Relaxed structures: Im-3m Mo(110) on Fm-3m Co2MnSi(110)

6 cells of Mo(110) on 2 of Co2MnSi(110), with [1-1-1] along [001]; the film is strained by +2.2% and +2.2% in the plane and −1.6% along its normal. The learned potential PET-MAD placed the film on the substrate, for up to three pairs of terminations. DFT then relaxed up to 6 Å on each side of the interface, with the rest of the substrate held and the rest of the film rigid, and the same atoms of each slab alone.

The strained slab of Im-3m Mo(110) alone (Mo36), relaxed in r2SCAN+rVV10:
36
Lattice="0 5.573 0 -7.8814 0 0 0 0 24" pbc="T T F"
Mo -1.323 0.458 6.636
Mo -3.951 1.387 6.636
Mo -6.578 2.316 6.636
Mo -1.323 3.245 6.636
Mo -3.951 4.174 6.636
Mo -6.578 5.103 6.636
Mo -5.264 0.458 8.688
Mo -0.01 1.387 8.688
Mo -2.637 2.316 8.688
Mo -5.264 3.245 8.688
Mo -0.01 4.174 8.688
Mo -2.637 5.103 8.688
Mo -1.323 0.458 10.896
Mo -3.951 1.387 10.896
Mo -6.578 2.316 10.896
Mo -1.323 3.245 10.896
Mo -3.951 4.174 10.896
Mo -6.578 5.103 10.896
Mo -5.265 0.458 13.081
Mo -0.011 1.387 13.081
Mo -2.638 2.316 13.081
Mo -5.265 3.245 13.081
Mo -0.011 4.174 13.081
Mo -2.638 5.103 13.081
Mo -1.322 0.459 15.284
Mo -3.949 1.388 15.284
Mo -6.576 2.317 15.284
Mo -1.322 3.246 15.284
Mo -3.949 4.175 15.284
Mo -6.576 5.103 15.284
Mo -5.262 0.458 17.345
Mo -0.008 1.387 17.345
Mo -2.635 2.315 17.345
Mo -5.262 3.244 17.345
Mo -0.008 4.173 17.345
Mo -2.635 5.102 17.345
